Relaxed surfaces of Sb4Te3 (R-3m)

Miller indices refer to the conventional cell with roughly a = 4.3 Å, c = 40.4 Å. A slab's termination, or an adsorbate's site, needn't be the most stable one. Unless it was free, the lattice is the bulk crystal's, which may come from another functional.

A (1 0 -1 10) slab (24 Sb and 18 Te atoms), relaxed in RPBE with the first 18 atoms held:
42
Lattice="4.3039 0 0 0 37.5046 0 0 0 22.7605" pbc="T T F"
Sb 2.152 10.604 9.932
Sb 2.152 29.356 9.932
Sb 0 8.61 10.037
Sb 0 27.362 10.037
Te 2.152 5.885 10.788
Te 2.152 24.637 10.788
Sb 0 3.773 10.998
Sb 0 22.526 10.998
Te 2.152 1.466 11.38
Te 2.152 20.218 11.38
Sb 0 17.91 11.763
Sb 0 36.663 11.763
Te 2.152 15.799 11.972
Te 2.152 34.551 11.972
Sb 0 13.074 12.724
Sb 0 31.826 12.724
Sb 2.152 11.08 12.829
Sb 2.152 29.832 12.829
Sb 0 26.657 7.235
Sb 2.152 24.742 7.603
Te 0 21.985 7.985
Te 0 3.303 8.06
Sb 2.152 1.238 8.268
Sb 2.152 19.9 8.296
Te 0 36.278 8.497
Te 0 17.662 8.745
Sb 2.152 15.216 8.966
Sb 2.152 34.185 9.115
Te 0 13.258 9.155
Te 0 32.067 9.842
Te 0 8.369 12.918
Sb 2.152 6.251 13.645
Te 0 27.178 13.605
Sb 2.152 25.22 13.795
Te 0 22.774 14.015
Te 0 4.158 14.263
Sb 2.152 1.693 14.493
Sb 2.152 20.536 14.464
Te 0 37.133 14.7
Te 0 18.451 14.776
Sb 2.152 15.694 15.158
Sb 0 13.779 15.525

A (1 0 -1 10) slab (24 Sb and 18 Te atoms), relaxed in RPBE with the first 18 atoms held:
42
Lattice="4.3039 0 0 0 37.5046 0 0 0 22.7605" pbc="T T F"
Sb 2.152 10.604 9.932
Sb 2.152 29.356 9.932
Sb 0 8.61 10.037
Sb 0 27.362 10.037
Te 2.152 5.885 10.788
Te 2.152 24.637 10.788
Sb 0 3.773 10.998
Sb 0 22.526 10.998
Te 2.152 1.466 11.38
Te 2.152 20.218 11.38
Sb 0 17.91 11.763
Sb 0 36.663 11.763
Te 2.152 15.799 11.972
Te 2.152 34.551 11.972
Sb 0 13.074 12.724
Sb 0 31.826 12.724
Sb 2.152 11.08 12.829
Sb 2.152 29.832 12.829
Sb 0 26.67 7.232
Sb 2.152 24.751 7.603
Te 0 3.324 8.012
Te 0 21.98 7.992
Sb 2.152 1.277 8.262
Sb 2.152 19.89 8.306
Te 0 36.345 8.606
Te 0 17.652 8.728
Sb 2.152 15.209 8.951
Te 0 13.241 9.069
Sb 2.152 34.165 9.138
Te 0 32.065 9.818
Te 0 8.371 12.943
Sb 2.152 6.271 13.623
Te 0 27.195 13.692
Sb 2.152 25.227 13.809
Te 0 22.784 14.032
Te 0 4.091 14.155
Sb 2.152 1.655 14.498
Sb 2.152 20.546 14.455
Te 0 37.112 14.748
Te 0 18.456 14.769
Sb 2.152 15.685 15.157
Sb 0 13.766 15.529

A (1 0 -1 10) slab (24 Sb and 18 Te atoms), relaxed in RPBE with the first 26 atoms held:
42
Lattice="4.3039 0 0 0 37.5046 0 0 0 22.7605" pbc="T T F"
Sb 0 26.67 5.982
Sb 2.152 24.751 6.353
Te 0 21.98 6.742
Te 0 3.324 6.762
Sb 2.152 1.277 7.012
Sb 2.152 19.89 7.056
Te 0 36.345 7.356
Te 0 17.652 7.478
Sb 2.152 15.209 7.701
Te 0 13.241 7.819
Sb 2.152 34.165 7.888
Te 0 32.065 8.568
Sb 2.152 10.604 8.682
Sb 2.152 29.356 8.682
Sb 0 8.61 8.787
Sb 0 27.362 8.787
Te 2.152 5.885 9.538
Te 2.152 24.637 9.538
Sb 0 3.773 9.748
Sb 0 22.526 9.748
Te 2.152 1.466 10.13
Te 2.152 20.218 10.13
Sb 0 17.91 10.513
Sb 0 36.663 10.513
Te 2.152 15.799 10.722
Te 2.152 34.551 10.722
Sb 0 13.131 11.163
Sb 0 31.776 11.414
Sb 2.152 11.181 11.499
Sb 2.152 29.755 11.518
Te 0 8.409 11.681
Sb 2.152 6.292 12.374
Te 0 27.175 12.5
Sb 2.152 25.205 12.573
Te 0 22.767 12.785
Te 0 4.125 12.914
Sb 2.152 1.666 13.245
Sb 2.152 20.535 13.21
Te 0 18.442 13.515
Te 0 37.123 13.498
Sb 2.152 15.614 13.844
Sb 0 13.684 14.041

A (1 0 -1 10) slab with C added as an adsorbate (1 C, 48 Sb and 36 Te atoms), relaxed in RPBE with the first 52 atoms held:
85
Lattice="8.6078 0 0 0 37.5046 0 0 0 22.7605" pbc="T T F"
Sb 0 26.67 5.982
Sb 4.304 26.67 5.982
Sb 2.152 24.751 6.353
Sb 6.456 24.751 6.353
Te 0 21.98 6.742
Te 4.304 21.98 6.742
Te 0 3.324 6.762
Te 4.304 3.324 6.762
Sb 2.152 1.277 7.012
Sb 6.456 1.277 7.012
Sb 2.152 19.89 7.056
Sb 6.456 19.89 7.056
Te 0 36.345 7.356
Te 4.304 36.345 7.356
Te 0 17.652 7.478
Te 4.304 17.652 7.478
Sb 2.152 15.209 7.701
Sb 6.456 15.209 7.701
Te 0 13.241 7.819
Te 4.304 13.241 7.819
Sb 2.152 34.165 7.888
Sb 6.456 34.165 7.888
Te 0 32.065 8.568
Te 4.304 32.065 8.568
Sb 2.152 10.604 8.682
Sb 6.456 10.604 8.682
Sb 2.152 29.356 8.682
Sb 6.456 29.356 8.682
Sb 0 8.61 8.787
Sb 4.304 8.61 8.787
Sb 0 27.362 8.787
Sb 4.304 27.362 8.787
Te 2.152 5.885 9.538
Te 6.456 5.885 9.538
Te 2.152 24.637 9.538
Te 6.456 24.637 9.538
Sb 0 3.773 9.748
Sb 4.304 3.773 9.748
Sb 0 22.526 9.748
Sb 4.304 22.526 9.748
Te 2.152 1.466 10.13
Te 6.456 1.466 10.13
Te 2.152 20.218 10.13
Te 6.456 20.218 10.13
Sb 0 17.91 10.513
Sb 4.304 17.91 10.513
Sb 0 36.663 10.513
Sb 4.304 36.663 10.513
Te 2.152 15.799 10.722
Te 6.456 15.799 10.722
Te 2.152 34.551 10.722
Te 6.456 34.551 10.722
Sb 0.017 13.125 11.141
Sb 4.304 13.108 11.14
Sb 0.002 31.787 11.401
Sb 4.304 31.784 11.404
Sb 2.147 11.157 11.499
Sb 6.479 11.182 11.495
Sb 2.153 29.768 11.512
Sb 6.457 29.769 11.512
Te 0.023 8.428 11.622
Te 4.355 8.441 11.652
Sb 2.317 6.356 12.335
Sb 6.475 6.194 12.387
Te 0 27.17 12.456
Te 4.304 27.172 12.459
Sb 2.152 25.205 12.564
Sb 6.456 25.206 12.564
Te 4.341 4.18 12.811
Te 0.001 22.762 12.778
Te 4.304 22.759 12.777
Te 0.006 4.108 12.851
Sb 2.153 20.529 13.213
Sb 6.456 20.528 13.213
C 0.228 0.498 13.542
Sb 2.109 1.451 13.49
Sb 7.054 1.601 13.451
Te 0 18.434 13.514
Te 4.305 18.436 13.516
Te 8.514 35.895 13.478
Te 4.185 36.95 13.461
Sb 2.155 15.61 13.835
Sb 6.457 15.609 13.834
Sb 0.003 13.681 14.022
Sb 4.306 13.68 14.017

A (1 0 -1 10) slab with C added as an adsorbate (1 C, 48 Sb and 36 Te atoms), relaxed in RPBE with the first 52 atoms held:
85
Lattice="8.6078 0 0 0 37.5046 0 0 0 22.7605" pbc="T T F"
Sb 0 26.67 5.982
Sb 4.304 26.67 5.982
Sb 2.152 24.751 6.353
Sb 6.456 24.751 6.353
Te 0 21.98 6.742
Te 4.304 21.98 6.742
Te 0 3.324 6.762
Te 4.304 3.324 6.762
Sb 2.152 1.277 7.012
Sb 6.456 1.277 7.012
Sb 2.152 19.89 7.056
Sb 6.456 19.89 7.056
Te 0 36.345 7.356
Te 4.304 36.345 7.356
Te 0 17.652 7.478
Te 4.304 17.652 7.478
Sb 2.152 15.209 7.701
Sb 6.456 15.209 7.701
Te 0 13.241 7.819
Te 4.304 13.241 7.819
Sb 2.152 34.165 7.888
Sb 6.456 34.165 7.888
Te 0 32.065 8.568
Te 4.304 32.065 8.568
Sb 2.152 10.604 8.682
Sb 6.456 10.604 8.682
Sb 2.152 29.356 8.682
Sb 6.456 29.356 8.682
Sb 0 8.61 8.787
Sb 4.304 8.61 8.787
Sb 0 27.362 8.787
Sb 4.304 27.362 8.787
Te 2.152 5.885 9.538
Te 6.456 5.885 9.538
Te 2.152 24.637 9.538
Te 6.456 24.637 9.538
Sb 0 3.773 9.748
Sb 4.304 3.773 9.748
Sb 0 22.526 9.748
Sb 4.304 22.526 9.748
Te 2.152 1.466 10.13
Te 6.456 1.466 10.13
Te 2.152 20.218 10.13
Te 6.456 20.218 10.13
Sb 0 17.91 10.513
Sb 4.304 17.91 10.513
Sb 0 36.663 10.513
Sb 4.304 36.663 10.513
Te 2.152 15.799 10.722
Te 6.456 15.799 10.722
Te 2.152 34.551 10.722
Te 6.456 34.551 10.722
Sb 0.013 13.154 11.237
Sb 4.291 13.154 11.237
Sb 0.002 31.754 11.418
Sb 4.302 31.754 11.418
Sb 2.152 11.184 11.501
Sb 6.456 11.197 11.508
Sb 2.152 29.738 11.523
Sb 6.456 29.745 11.522
Te 4.307 8.408 11.68
Te 8.605 8.408 11.68
Sb 2.152 6.303 12.365
Sb 6.456 6.284 12.37
Sb 2.152 25.264 12.643
Sb 6.456 25.138 12.681
Te 4.317 27.102 12.834
Te 8.595 27.102 12.834
Te 4.305 4.124 12.9
Te 8.607 4.124 12.9
Te 4.319 22.65 13.013
Te 8.593 22.65 13.013
Sb 6.456 20.767 13.148
Sb 2.152 1.662 13.247
Sb 6.456 1.667 13.246
C 2.152 16.776 13.256
Sb 2.152 20.416 13.298
Te 0.002 37.124 13.496
Te 4.302 37.124 13.496
Te 0.35 18.006 13.593
Te 3.954 18.006 13.593
Sb 6.456 15.466 13.994
Sb 4.365 13.478 14.157
Sb 8.547 13.478 14.157
Sb 2.152 15.25 14.871

A (1 0 -1 10) slab (48 Sb and 36 Te atoms), relaxed in RPBE with the first 52 atoms held:
84
Lattice="8.6078 0 0 0 37.5046 0 0 0 22.7605" pbc="T T F"
Sb 0 26.67 5.982
Sb 4.304 26.67 5.982
Sb 2.152 24.751 6.353
Sb 6.456 24.751 6.353
Te 0 21.98 6.742
Te 4.304 21.98 6.742
Te 0 3.324 6.762
Te 4.304 3.324 6.762
Sb 2.152 1.277 7.012
Sb 6.456 1.277 7.012
Sb 2.152 19.89 7.056
Sb 6.456 19.89 7.056
Te 0 36.345 7.356
Te 4.304 36.345 7.356
Te 0 17.652 7.478
Te 4.304 17.652 7.478
Sb 2.152 15.209 7.701
Sb 6.456 15.209 7.701
Te 0 13.241 7.819
Te 4.304 13.241 7.819
Sb 2.152 34.165 7.888
Sb 6.456 34.165 7.888
Te 0 32.065 8.568
Te 4.304 32.065 8.568
Sb 2.152 10.604 8.682
Sb 6.456 10.604 8.682
Sb 2.152 29.356 8.682
Sb 6.456 29.356 8.682
Sb 0 8.61 8.787
Sb 4.304 8.61 8.787
Sb 0 27.362 8.787
Sb 4.304 27.362 8.787
Te 2.152 5.885 9.538
Te 6.456 5.885 9.538
Te 2.152 24.637 9.538
Te 6.456 24.637 9.538
Sb 0 3.773 9.748
Sb 4.304 3.773 9.748
Sb 0 22.526 9.748
Sb 4.304 22.526 9.748
Te 2.152 1.466 10.13
Te 6.456 1.466 10.13
Te 2.152 20.218 10.13
Te 6.456 20.218 10.13
Sb 0 17.91 10.513
Sb 4.304 17.91 10.513
Sb 0 36.663 10.513
Sb 4.304 36.663 10.513
Te 2.152 15.799 10.722
Te 6.456 15.799 10.722
Te 2.152 34.551 10.722
Te 6.456 34.551 10.722
Sb 0.001 13.122 11.157
Sb 4.306 13.122 11.155
Sb 0 31.768 11.411
Sb 4.304 31.768 11.411
Sb 2.154 11.175 11.5
Sb 6.457 11.174 11.499
Sb 2.152 29.754 11.517
Sb 6.456 29.754 11.517
Te 0.004 8.407 11.671
Te 4.303 8.403 11.676
Sb 2.154 6.284 12.375
Sb 6.454 6.28 12.378
Te 0 27.17 12.485
Te 4.304 27.17 12.484
Sb 2.152 25.202 12.57
Sb 6.456 25.203 12.569
Te 0 22.758 12.777
Te 4.305 22.758 12.777
Te 4.308 4.129 12.918
Te 8.604 4.128 12.922
Sb 6.457 1.659 13.248
Sb 2.153 20.529 13.214
Sb 6.456 20.527 13.215
Sb 2.154 1.654 13.254
Te 0 18.432 13.515
Te 4.303 18.432 13.516
Te 0.002 37.12 13.502
Te 4.304 37.121 13.503
Sb 2.154 15.616 13.838
Sb 6.457 15.617 13.836
Sb 0.001 13.685 14.033
Sb 4.306 13.684 14.032

A (1 0 -1 10) slab with N added as an adsorbate (1 N, 48 Sb and 36 Te atoms), relaxed in RPBE with the first 52 atoms held:
85
Lattice="8.6078 0 0 0 37.5046 0 0 0 22.7605" pbc="T T F"
Sb 0 26.67 5.982
Sb 4.304 26.67 5.982
Sb 2.152 24.751 6.353
Sb 6.456 24.751 6.353
Te 0 21.98 6.742
Te 4.304 21.98 6.742
Te 0 3.324 6.762
Te 4.304 3.324 6.762
Sb 2.152 1.277 7.012
Sb 6.456 1.277 7.012
Sb 2.152 19.89 7.056
Sb 6.456 19.89 7.056
Te 0 36.345 7.356
Te 4.304 36.345 7.356
Te 0 17.652 7.478
Te 4.304 17.652 7.478
Sb 2.152 15.209 7.701
Sb 6.456 15.209 7.701
Te 0 13.241 7.819
Te 4.304 13.241 7.819
Sb 2.152 34.165 7.888
Sb 6.456 34.165 7.888
Te 0 32.065 8.568
Te 4.304 32.065 8.568
Sb 2.152 10.604 8.682
Sb 6.456 10.604 8.682
Sb 2.152 29.356 8.682
Sb 6.456 29.356 8.682
Sb 0 8.61 8.787
Sb 4.304 8.61 8.787
Sb 0 27.362 8.787
Sb 4.304 27.362 8.787
Te 2.152 5.885 9.538
Te 6.456 5.885 9.538
Te 2.152 24.637 9.538
Te 6.456 24.637 9.538
Sb 0 3.773 9.748
Sb 4.304 3.773 9.748
Sb 0 22.526 9.748
Sb 4.304 22.526 9.748
Te 2.152 1.466 10.13
Te 6.456 1.466 10.13
Te 2.152 20.218 10.13
Te 6.456 20.218 10.13
Sb 0 17.91 10.513
Sb 4.304 17.91 10.513
Sb 0 36.663 10.513
Sb 4.304 36.663 10.513
Te 2.152 15.799 10.722
Te 6.456 15.799 10.722
Te 2.152 34.551 10.722
Te 6.456 34.551 10.722
Sb 8.584 13.155 11.141
Sb 4.19 13.254 11.072
Sb 0 31.775 11.411
Sb 4.302 31.776 11.41
Sb 2.139 11.193 11.499
Sb 6.306 11.355 11.486
Sb 2.152 29.759 11.517
Sb 6.455 29.761 11.517
Te 4.179 8.352 11.643
Te 8.317 8.862 11.605
Sb 2.159 6.196 12.404
Sb 6.942 6.107 12.459
N 0.237 7.063 12.458
Te 4.303 27.18 12.472
Te 8.604 27.179 12.475
Sb 2.15 25.213 12.564
Sb 6.454 25.206 12.566
Te 4.428 3.786 12.837
Te 4.3 22.768 12.778
Te 8.605 22.771 12.778
Te 0.06 3.779 12.908
Sb 6.466 1.574 13.248
Sb 2.149 20.531 13.214
Sb 6.452 20.539 13.213
Sb 2.281 1.43 13.295
Te 4.3 18.444 13.517
Te 8.603 18.443 13.514
Te 0.08 36.915 13.456
Te 4.357 36.902 13.491
Sb 2.141 15.628 13.839
Sb 6.442 15.625 13.834
Sb 4.289 13.693 13.987
Sb 8.595 13.697 14.022

A (1 0 -1 10) slab with N added as an adsorbate (1 N, 48 Sb and 36 Te atoms), relaxed in RPBE with the first 52 atoms held:
85
Lattice="8.6078 0 0 0 37.5046 0 0 0 22.7605" pbc="T T F"
Sb 0 26.67 5.982
Sb 4.304 26.67 5.982
Sb 2.152 24.751 6.353
Sb 6.456 24.751 6.353
Te 0 21.98 6.742
Te 4.304 21.98 6.742
Te 0 3.324 6.762
Te 4.304 3.324 6.762
Sb 2.152 1.277 7.012
Sb 6.456 1.277 7.012
Sb 2.152 19.89 7.056
Sb 6.456 19.89 7.056
Te 0 36.345 7.356
Te 4.304 36.345 7.356
Te 0 17.652 7.478
Te 4.304 17.652 7.478
Sb 2.152 15.209 7.701
Sb 6.456 15.209 7.701
Te 0 13.241 7.819
Te 4.304 13.241 7.819
Sb 2.152 34.165 7.888
Sb 6.456 34.165 7.888
Te 0 32.065 8.568
Te 4.304 32.065 8.568
Sb 2.152 10.604 8.682
Sb 6.456 10.604 8.682
Sb 2.152 29.356 8.682
Sb 6.456 29.356 8.682
Sb 0 8.61 8.787
Sb 4.304 8.61 8.787
Sb 0 27.362 8.787
Sb 4.304 27.362 8.787
Te 2.152 5.885 9.538
Te 6.456 5.885 9.538
Te 2.152 24.637 9.538
Te 6.456 24.637 9.538
Sb 0 3.773 9.748
Sb 4.304 3.773 9.748
Sb 0 22.526 9.748
Sb 4.304 22.526 9.748
Te 2.152 1.466 10.13
Te 6.456 1.466 10.13
Te 2.152 20.218 10.13
Te 6.456 20.218 10.13
Sb 0 17.91 10.513
Sb 4.304 17.91 10.513
Sb 0 36.663 10.513
Sb 4.304 36.663 10.513
Te 2.152 15.799 10.722
Te 6.456 15.799 10.722
Te 2.152 34.551 10.722
Te 6.456 34.551 10.722
Sb 0 13.117 11.148
Sb 4.304 13.116 11.153
Sb 0 31.739 11.406
Sb 4.304 31.769 11.407
Sb 2.152 11.171 11.501
Sb 6.456 11.171 11.501
Sb 2.181 29.721 11.522
Sb 6.427 29.721 11.522
Te 0 8.403 11.674
Te 4.304 8.4 11.675
N 0 23.713 12.003
Te 4.304 26.964 12.108
Sb 2.152 6.282 12.374
Sb 6.456 6.282 12.374
Sb 1.863 25.026 12.539
Sb 6.744 25.026 12.539
Te 0 27.236 12.529
Te 4.304 22.69 12.775
Te 0 4.122 12.918
Te 4.304 4.124 12.92
Sb 2.152 1.656 13.245
Sb 6.456 1.656 13.245
Sb 2.169 20.495 13.249
Sb 6.438 20.495 13.249
Te 0 18.383 13.547
Te 0 37.119 13.5
Te 4.304 37.118 13.5
Te 4.304 18.436 13.554
Sb 2.147 15.612 13.829
Sb 6.46 15.612 13.829
Te 0 22.76 13.878
Sb 0 13.679 14.027
Sb 4.304 13.677 14.027

A (1 0 -1 10) slab with N added as an adsorbate (1 N, 48 Sb and 36 Te atoms), relaxed in RPBE with the first 52 atoms held:
85
Lattice="8.6078 0 0 0 37.5046 0 0 0 22.7605" pbc="T T F"
Sb 0 26.67 5.982
Sb 4.304 26.67 5.982
Sb 2.152 24.751 6.353
Sb 6.456 24.751 6.353
Te 0 21.98 6.742
Te 4.304 21.98 6.742
Te 0 3.324 6.762
Te 4.304 3.324 6.762
Sb 2.152 1.277 7.012
Sb 6.456 1.277 7.012
Sb 2.152 19.89 7.056
Sb 6.456 19.89 7.056
Te 0 36.345 7.356
Te 4.304 36.345 7.356
Te 0 17.652 7.478
Te 4.304 17.652 7.478
Sb 2.152 15.209 7.701
Sb 6.456 15.209 7.701
Te 0 13.241 7.819
Te 4.304 13.241 7.819
Sb 2.152 34.165 7.888
Sb 6.456 34.165 7.888
Te 0 32.065 8.568
Te 4.304 32.065 8.568
Sb 2.152 10.604 8.682
Sb 6.456 10.604 8.682
Sb 2.152 29.356 8.682
Sb 6.456 29.356 8.682
Sb 0 8.61 8.787
Sb 4.304 8.61 8.787
Sb 0 27.362 8.787
Sb 4.304 27.362 8.787
Te 2.152 5.885 9.538
Te 6.456 5.885 9.538
Te 2.152 24.637 9.538
Te 6.456 24.637 9.538
Sb 0 3.773 9.748
Sb 4.304 3.773 9.748
Sb 0 22.526 9.748
Sb 4.304 22.526 9.748
Te 2.152 1.466 10.13
Te 6.456 1.466 10.13
Te 2.152 20.218 10.13
Te 6.456 20.218 10.13
Sb 0 17.91 10.513
Sb 4.304 17.91 10.513
Sb 0 36.663 10.513
Sb 4.304 36.663 10.513
Te 2.152 15.799 10.722
Te 6.456 15.799 10.722
Te 2.152 34.551 10.722
Te 6.456 34.551 10.722
Sb 4.274 13.152 11.213
Sb 8.524 13.095 11.251
Sb 0.002 31.773 11.411
Sb 4.307 31.774 11.411
Sb 6.398 11.146 11.488
Sb 2.117 11.188 11.508
Sb 2.155 29.759 11.516
Sb 6.459 29.758 11.517
Te 4.281 8.396 11.678
Te 8.599 8.408 11.681
Sb 2.135 6.27 12.374
Sb 6.441 6.306 12.363
Te 0.011 27.175 12.435
Te 4.314 27.175 12.439
Sb 2.167 25.193 12.562
Sb 6.47 25.21 12.556
Te 0.016 22.774 12.775
Te 4.32 22.781 12.764
Te 4.298 4.118 12.902
Te 8.599 4.116 12.901
Sb 2.145 1.667 13.247
Sb 2.185 20.535 13.208
Sb 6.488 20.511 13.22
Sb 6.449 1.649 13.25
Te 4.329 18.434 13.511
Te 0.04 18.46 13.511
Te 4.297 37.118 13.497
Te 8.605 37.118 13.497
Sb 6.634 15.53 13.795
Sb 4.51 13.654 14.11
Sb 8.16 13.097 14.244
Sb 2.258 15.37 14.184
N 1.449 13.628 14.665

A (0001) slab with Sb2Te3 beyond the crystal's formula (6 Sb and 6 Te atoms), relaxed in r2SCAN+rVV10:
12
Lattice="4.3039 0 0 -2.152 3.7273 0 0 0 35.6358" pbc="T T F"
Te 0 0 7.151
Sb 0 2.485 8.82
Te 2.152 1.242 10.797
Sb 0 0 12.757
Te 0 2.485 14.458
Sb 2.152 1.242 17.053
Sb 0 0 18.582
Te 0 2.485 21.178
Sb 2.152 1.242 22.879
Te 0 0 24.839
Sb 0 2.485 26.816
Te 2.152 1.242 28.485

A (0001) slab with Sb2 beyond the crystal's formula (6 Sb and 3 Te atoms), relaxed in r2SCAN+rVV10:
9
Lattice="4.3039 0 0 -2.152 3.7273 0 0 0 29.8534" pbc="T T F"
Sb 0 0 7.13
Sb 0 2.485 8.659
Te 2.152 1.242 11.266
Sb 0 0 12.952
Te 0 2.485 14.927
Sb 2.152 1.242 16.901
Te 0 0 18.588
Sb 0 2.485 21.194
Sb 2.152 1.242 22.724
